Relaxed structures: Fm-3m CaF2(110) on R-3m RbLaO2(10-14)

4 cells of CaF2(110) on 3 of RbLaO2(10-14), with [1-10] along [20-2-1]; the film is strained by +2.9% and +1.4% in the plane and −1.9% along its normal. The learned potential PET-MAD placed the film on the substrate, for up to three pairs of terminations. DFT then relaxed up to 6 Å on each side of the interface, with the rest of the substrate held and the rest of the film rigid, and the same atoms of each slab alone.

The interface (40 Ca, 80 F, 21 La, 42 O and 21 Rb atoms), relaxed in r2SCAN+rVV10:
204
Lattice="0 7.7844 0 -11.1671 0 0 0 0 50.4" pbc="T T F"
Rb -11.164 4.903 7.273
Rb -7.441 4.903 7.273
Rb -3.719 4.903 7.273
O -9.307 7.276 7.475
O -5.585 7.276 7.475
O -1.862 7.276 7.475
La -7.446 0.943 7.591
La -3.724 0.943 7.591
La -0.002 0.943 7.591
O -9.306 2.611 7.773
O -5.584 2.611 7.773
O -1.861 2.611 7.773
O -11.164 1.218 9.915
O -7.442 1.218 9.915
O -3.72 1.218 9.915
La -9.309 2.841 10.142
La -5.586 2.841 10.142
La -1.864 2.841 10.142
Rb -9.303 6.656 10.209
Rb -5.58 6.656 10.209
Rb -1.858 6.656 10.209
O -7.444 4.396 10.42
O -3.722 4.396 10.42
O 0 4.396 10.42
O -9.306 2.97 12.633
O -5.583 2.97 12.633
O -1.861 2.97 12.633
Rb -7.445 0.664 12.871
Rb -3.722 0.664 12.871
Rb 0 0.664 12.871
La -7.445 4.557 12.871
La -3.722 4.557 12.871
La 0 4.557 12.871
O -9.306 6.144 13.108
O -5.583 6.144 13.108
O -1.861 6.144 13.108
O -7.445 4.75 15.32
O -3.722 4.75 15.32
O 0 4.75 15.32
Rb -9.306 2.445 15.558
Rb -5.583 2.445 15.558
Rb -1.861 2.445 15.558
La -9.306 6.337 15.558
La -5.583 6.337 15.558
La -1.861 6.337 15.558
O -7.445 0.139 15.796
O -3.722 0.139 15.796
O 0 0.139 15.796
O -9.306 6.53 18.008
O -5.583 6.53 18.008
O -1.861 6.53 18.008
La -7.445 0.332 18.246
La -3.722 0.332 18.246
La 0 0.332 18.246
Rb -7.445 4.224 18.246
Rb -3.722 4.224 18.246
Rb 0 4.224 18.246
O -9.306 1.919 18.484
O -5.583 1.919 18.484
O -1.861 1.919 18.484
O -7.426 0.52 20.674
O -3.722 0.51 20.71
O -0.018 0.521 20.674
Rb -9.307 5.975 20.766
La -9.306 2.106 20.874
La -5.567 2.058 21.017
La -1.879 2.061 21.016
Rb -5.535 5.981 21.023
Rb -1.906 5.984 21.028
O -7.37 3.665 21.109
O -0.074 3.665 21.109
O -3.722 3.621 21.464
O -9.306 2.312 23.213
O -9.307 5.403 23.399
La -11.099 3.926 23.487
La -7.514 3.929 23.486
Rb -11.02 7.73 23.488
Rb -7.6 7.732 23.491
O -5.685 2.24 23.637
O -1.759 2.239 23.635
La -3.723 3.84 23.912
Rb -3.722 7.707 23.855
O -5.655 5.411 23.957
O -1.789 5.411 23.957
F -10.882 3.774 26
F -7.727 3.775 25.999
F -10.868 7.707 26.11
F -7.739 7.707 26.112
Ca -6.359 1.845 26.178
Ca -1.082 1.844 26.18
F -5.038 3.743 26.197
F -2.404 3.742 26.197
Ca -6.32 5.766 26.173
Ca -1.122 5.766 26.173
F -5.1 7.725 26.17
F -2.341 7.725 26.169
F -10.706 1.879 27.937
F -7.904 1.88 27.937
Ca -9.305 3.797 27.866
F -10.704 5.708 27.932
F -7.906 5.708 27.932
Ca -9.305 7.68 27.851
Ca -3.721 7.691 28.037
F -5.087 1.842 28.064
F -2.356 1.842 28.065
Ca -3.721 3.78 28.08
F -5.066 5.735 28.053
F -2.376 5.735 28.052
F -10.688 3.789 29.841
F -7.921 3.789 29.842
F -10.69 7.68 29.826
F -7.92 7.681 29.825
Ca -6.548 1.841 29.88
Ca -0.895 1.841 29.88
F -5.157 3.789 29.903
F -2.285 3.789 29.903
Ca -6.545 5.735 29.874
Ca -0.897 5.735 29.874
F -5.151 7.678 29.893
F -2.292 7.678 29.893
F -7.922 1.84 31.75
F -2.338 1.84 31.75
F -7.922 5.732 31.75
F -2.338 5.732 31.75
F -10.689 1.84 31.75
F -5.105 1.84 31.75
Ca -9.305 3.786 31.75
Ca -3.721 3.786 31.75
F -10.689 5.732 31.75
F -5.105 5.732 31.75
Ca -9.305 7.679 31.75
Ca -3.721 7.679 31.75
Ca -6.513 1.84 33.633
Ca -0.93 1.84 33.633
F -10.713 3.786 33.632
F -7.897 3.786 33.633
F -5.13 3.786 33.632
F -2.314 3.786 33.633
Ca -6.513 5.732 33.633
Ca -0.93 5.732 33.633
F -10.713 7.678 33.632
F -7.897 7.678 33.633
F -5.13 7.678 33.632
F -2.314 7.678 33.633
F -10.689 1.84 35.516
F -7.922 1.84 35.515
F -5.105 1.84 35.516
F -2.338 1.84 35.515
Ca -9.305 3.786 35.516
Ca -3.721 3.786 35.516
F -10.689 5.732 35.516
F -7.922 5.732 35.515
F -5.105 5.732 35.516
F -2.338 5.732 35.515
Ca -9.305 7.679 35.516
Ca -3.721 7.679 35.516
Ca -6.513 1.84 37.399
Ca -0.93 1.84 37.399
F -10.713 3.786 37.398
F -7.897 3.786 37.398
F -5.13 3.786 37.398
F -2.314 3.786 37.398
Ca -6.513 5.732 37.399
Ca -0.93 5.732 37.399
F -10.713 7.678 37.398
F -7.897 7.678 37.398
F -5.13 7.678 37.398
F -2.314 7.678 37.398
F -10.688 1.839 39.291
F -7.918 1.839 39.291
F -5.105 1.839 39.291
F -2.334 1.839 39.291
Ca -9.305 3.787 39.251
Ca -3.721 3.787 39.251
F -10.688 5.731 39.291
F -7.918 5.731 39.291
F -5.105 5.731 39.291
F -2.334 5.731 39.291
Ca -9.305 7.679 39.251
Ca -3.721 7.679 39.251
F -10.725 3.784 41.14
F -7.891 3.784 41.138
F -5.141 3.784 41.14
F -2.307 3.784 41.138
F -10.725 7.676 41.14
F -7.891 7.676 41.138
F -5.141 7.676 41.14
F -2.307 7.676 41.138
Ca -6.514 1.837 41.253
Ca -0.93 1.837 41.253
Ca -6.514 5.73 41.253
Ca -0.93 5.73 41.253
Ca -9.306 3.782 42.872
Ca -3.723 3.782 42.872
Ca -9.306 7.675 42.872
Ca -3.723 7.675 42.872
F -10.601 1.836 43.063
F -8.009 1.837 43.059
F -5.018 1.836 43.063
F -2.425 1.837 43.059
F -10.601 5.728 43.063
F -8.009 5.73 43.059
F -5.018 5.728 43.063
F -2.425 5.73 43.059

The strained slab of Fm-3m CaF2(110) alone (40 Ca and 80 F atoms), relaxed in r2SCAN+rVV10:
120
Lattice="0 7.7844 0 -11.1671 0 0 0 0 30.24" pbc="T T F"
F -10.794 3.748 6.649
F -7.813 3.748 6.649
F -5.212 3.748 6.65
F -2.23 3.748 6.649
F -10.796 7.641 6.65
F -7.813 7.64 6.649
F -5.212 7.641 6.649
F -2.229 7.64 6.65
Ca -6.512 1.802 6.818
Ca -0.929 1.802 6.818
Ca -6.512 5.694 6.818
Ca -0.929 5.694 6.818
Ca -9.304 3.749 8.448
Ca -3.721 3.749 8.448
Ca -9.304 7.641 8.447
Ca -3.72 7.641 8.447
F -10.68 1.803 8.556
F -7.929 1.802 8.556
F -5.096 1.802 8.556
F -2.345 1.802 8.556
F -10.68 5.695 8.556
F -7.929 5.695 8.556
F -5.096 5.695 8.556
F -2.345 5.695 8.556
Ca -6.512 1.803 10.444
Ca -0.929 1.803 10.444
F -10.711 3.749 10.407
F -7.897 3.749 10.407
F -5.128 3.749 10.407
F -2.314 3.749 10.407
Ca -6.512 5.696 10.444
Ca -0.929 5.696 10.444
F -10.711 7.642 10.407
F -7.897 7.642 10.407
F -5.128 7.641 10.407
F -2.314 7.642 10.407
F -10.688 1.804 12.297
F -7.921 1.804 12.296
F -5.105 1.804 12.297
F -2.338 1.804 12.296
Ca -9.304 3.75 12.297
Ca -3.721 3.75 12.297
F -10.688 5.696 12.297
F -7.921 5.696 12.296
F -5.105 5.696 12.297
F -2.338 5.696 12.296
Ca -9.304 7.643 12.297
Ca -3.721 7.643 12.297
Ca -6.513 1.804 14.18
Ca -0.929 1.804 14.18
F -7.896 3.75 14.18
F -2.313 3.75 14.18
F -10.713 3.75 14.179
F -5.129 3.75 14.179
Ca -6.513 5.696 14.18
Ca -0.929 5.696 14.18
F -10.713 7.642 14.179
F -7.896 7.642 14.18
F -5.129 7.642 14.179
F -2.313 7.642 14.18
F -10.688 1.804 16.062
F -7.921 1.804 16.062
F -5.105 1.804 16.062
F -2.338 1.804 16.062
Ca -9.304 3.75 16.063
Ca -3.721 3.75 16.063
F -10.688 5.696 16.062
F -7.921 5.696 16.062
F -5.105 5.696 16.062
F -2.338 5.696 16.062
Ca -9.304 7.643 16.063
Ca -3.721 7.643 16.063
Ca -6.513 1.804 17.945
Ca -0.929 1.804 17.945
F -7.896 3.75 17.945
F -2.313 3.75 17.945
F -10.713 3.75 17.945
F -5.129 3.75 17.945
Ca -6.513 5.696 17.945
Ca -0.929 5.696 17.945
F -10.713 7.642 17.945
F -7.896 7.642 17.945
F -5.129 7.642 17.945
F -2.313 7.642 17.945
F -10.688 1.802 19.838
F -7.917 1.802 19.838
F -5.104 1.802 19.838
F -2.334 1.802 19.838
Ca -9.304 3.751 19.797
Ca -3.721 3.751 19.797
F -10.688 5.695 19.838
F -7.917 5.695 19.838
F -5.104 5.695 19.838
F -2.334 5.695 19.838
Ca -9.304 7.643 19.797
Ca -3.721 7.643 19.797
F -10.724 3.748 21.686
F -7.89 3.748 21.685
F -5.141 3.748 21.686
F -2.306 3.748 21.685
F -10.724 7.64 21.686
F -7.89 7.64 21.685
F -5.141 7.64 21.686
F -2.306 7.64 21.685
Ca -6.513 1.801 21.799
Ca -0.93 1.801 21.799
Ca -6.513 5.694 21.799
Ca -0.93 5.694 21.799
Ca -9.305 3.746 23.418
Ca -3.722 3.746 23.418
Ca -9.305 7.638 23.418
Ca -3.722 7.638 23.418
F -10.601 1.8 23.61
F -8.008 1.801 23.606
F -5.017 1.8 23.61
F -2.425 1.801 23.606
F -10.601 5.692 23.61
F -8.008 5.694 23.606
F -5.017 5.692 23.61
F -2.425 5.694 23.606
